Relaxed point defects in TbMn4Si2 (P42/mnm)

Each is one defect in a periodic cell, named by the atoms that it adds and removes. Nearby atoms may have rearranged, and its site needn't be the most stable one. Unless it was free, the lattice is the bulk crystal's, which may come from another functional.

One Tb vacancy (Mn32Si16Tb7, net moment 0.4 μB), relaxed in r2SCAN:
55
Lattice="-7.6151 7.6151 0 7.6151 0 7.7504 15.2303 15.2303 15.5007" pbc="T T T"
Mn -1.015 3.318 1.935
Si -2.046 5.616 1.935
Mn -4.343 6.646 1.935
Mn -0.524 5.178 3.868
Mn -2.484 7.138 3.868
Mn 4.625 1.371 5.822
Mn 1.325 4.672 5.821
Si 5.575 5.622 5.811
Mn 3.28 6.627 5.821
Tb 0.145 7.806 5.804
Mn -1.035 10.941 5.822
Tb 3.952 3.999 7.748
Si 6.161 1.79 7.767
Mn 7.092 5.178 7.753
Si 1.744 6.207 7.766
Mn 5.131 7.138 7.752
Mn 2.776 8.471 7.752
Mn 0.81 10.438 7.752
Mn 8.945 4.662 9.685
Tb 7.76 7.807 9.685
Mn 4.615 8.992 9.685
Si 2.316 9.978 9.685
Mn 6.575 10.951 9.685
Si 5.589 13.251 9.685
Mn 3.29 14.237 9.685
Si 9.384 6.182 11.624
Mn 10.388 8.475 11.619
Si 6.135 9.431 11.624
Mn 8.428 10.435 11.618
Tb 3.952 11.614 11.615
Mn 7.095 12.79 11.619
Mn 5.128 14.756 11.619
Mn 12.241 8.986 13.549
Mn 8.94 12.287 13.55
Mn 10.895 14.242 13.55
Mn 6.58 18.556 13.549
Si 9.945 9.991 13.56
Si 13.191 13.237 13.56
Tb 7.76 15.422 13.567
Si 13.75 9.431 15.497
Tb 11.567 11.614 15.506
Mn 14.71 12.79 15.502
Si 9.384 13.797 15.497
Mn 12.744 14.756 15.502
Mn 10.388 16.09 15.502
Mn 8.428 18.05 15.503
Mn 16.536 12.294 17.436
Mn 12.248 16.581 17.436
Si 9.951 17.612 17.436
Si 16.974 13.822 19.355
Mn 18.007 16.086 19.369
Si 13.776 17.02 19.354
Mn 16.04 18.053 19.369
Tb 11.568 19.229 19.373
Si 17.56 17.606 21.311

One Mn vacancy (Mn31Si16Tb8, net moment 4.2 μB), relaxed in r2SCAN:
55
Lattice="-7.6151 7.6151 0 7.6151 0 7.7504 15.2303 15.2303 15.5007" pbc="T T T"
Si -2.253 5.38 1.918
Si -1.725 9.184 3.849
Tb 3.708 3.769 3.859
Mn -0.759 4.954 3.876
Si 1.533 5.976 3.881
Mn -2.729 6.897 3.853
Si 5.363 5.38 5.804
Mn 3.058 6.393 5.813
Tb -0.116 7.565 5.785
Mn -1.267 10.697 5.79
Mn 6.891 4.814 7.737
Mn 4.892 6.894 7.737
Mn 2.525 8.27 7.737
Si 5.901 9.19 7.737
Tb 3.709 11.383 7.737
Si 1.526 13.567 7.737
Si 2.042 9.77 9.649
Mn 8.695 4.457 9.702
Tb 7.528 7.574 9.679
Mn 4.365 8.762 9.663
Mn 6.338 10.715 9.672
Si 5.323 13.004 9.67
Mn 3.039 14.02 9.681
Mn 10.156 8.261 11.626
Mn 8.178 10.202 11.619
Tb 11.323 11.384 11.614
Mn 6.856 12.569 11.597
Si 9.148 13.591 11.592
Mn 4.886 14.512 11.62
Si 5.89 16.799 11.624
Mn 8.695 12.072 13.522
Mn 10.654 14.02 13.543
Tb 7.528 15.189 13.545
Mn 11.98 8.761 13.56
Si 9.658 9.771 13.574
Si 12.938 13.004 13.553
Mn 6.338 18.33 13.551
Mn 14.458 12.566 15.487
Mn 12.519 14.541 15.487
Mn 10.15 15.858 15.487
Si 13.514 16.842 15.487
Mn 8.187 17.822 15.487
Tb 11.336 18.995 15.487
Si 9.135 21.201 15.487
Mn 16.31 12.057 17.423
Tb 15.114 15.18 17.439
Mn 11.994 16.365 17.424
Si 9.704 17.38 17.427
Mn 13.964 18.312 17.433
Mn 10.673 21.623 17.411
Mn 17.772 15.875 19.348
Mn 15.793 17.817 19.355
Mn 19.609 16.366 21.3
Si 17.319 17.38 21.297
Mn 16.31 19.672 21.3

One Si vacancy (Mn32Si15Tb8, net moment 0.6 μB), relaxed in r2SCAN:
55
Lattice="-7.6151 7.6151 0 7.6151 0 7.7504 15.2303 15.2303 15.5007" pbc="T T T"
Si -1.511 1.511 0
Tb -3.711 3.711 0
Si -5.886 5.886 0
Mn -1.038 3.032 1.94
Si -2.079 5.313 1.938
Mn -4.37 6.329 1.954
Mn -0.566 4.886 3.876
Mn -2.523 6.839 3.876
Si -1.521 9.136 3.878
Si 5.536 5.313 5.813
Mn 3.245 6.329 5.797
Tb 0.112 7.503 5.807
Mn -1.038 10.648 5.81
Mn 7.087 4.915 7.75
Mn 5.14 6.842 7.75
Mn 2.754 8.168 7.75
Si 6.08 9.15 7.75
Mn 0.769 10.135 7.75
Tb 3.901 11.33 7.75
Mn 8.917 4.4 9.588
Mn 3.215 13.928 9.588
Tb 7.686 7.545 9.708
Mn 4.58 8.697 9.687
Si 2.288 9.693 9.679
Mn 6.534 10.651 9.687
Si 5.537 12.942 9.679
Si 9.35 5.881 11.579
Mn 10.344 8.181 11.626
Mn 8.391 10.138 11.626
Tb 3.922 11.309 11.616
Mn 7.049 12.501 11.625
Mn 5.093 14.454 11.625
Tb 3.922 18.924 11.635
Si 9.35 13.496 11.672
Tb 7.686 15.16 13.544
Mn 12.195 8.697 13.564
Si 9.903 9.693 13.572
Si 13.152 12.942 13.572
Mn 6.534 18.266 13.564
Mn 8.917 12.015 13.663
Mn 10.83 13.928 13.663
Mn 14.677 12.476 15.501
Mn 12.711 14.461 15.501
Mn 10.316 15.759 15.501
Mn 8.388 17.705 15.501
Tb 15.342 15.118 17.444
Mn 12.198 16.268 17.441
Si 9.917 17.309 17.438
Mn 16.516 11.985 17.454
Mn 17.959 15.796 19.376
Si 13.709 16.751 19.373
Mn 16.006 17.753 19.375
Mn 19.813 16.268 21.311
Si 17.532 17.309 21.313
Mn 16.516 19.601 21.298
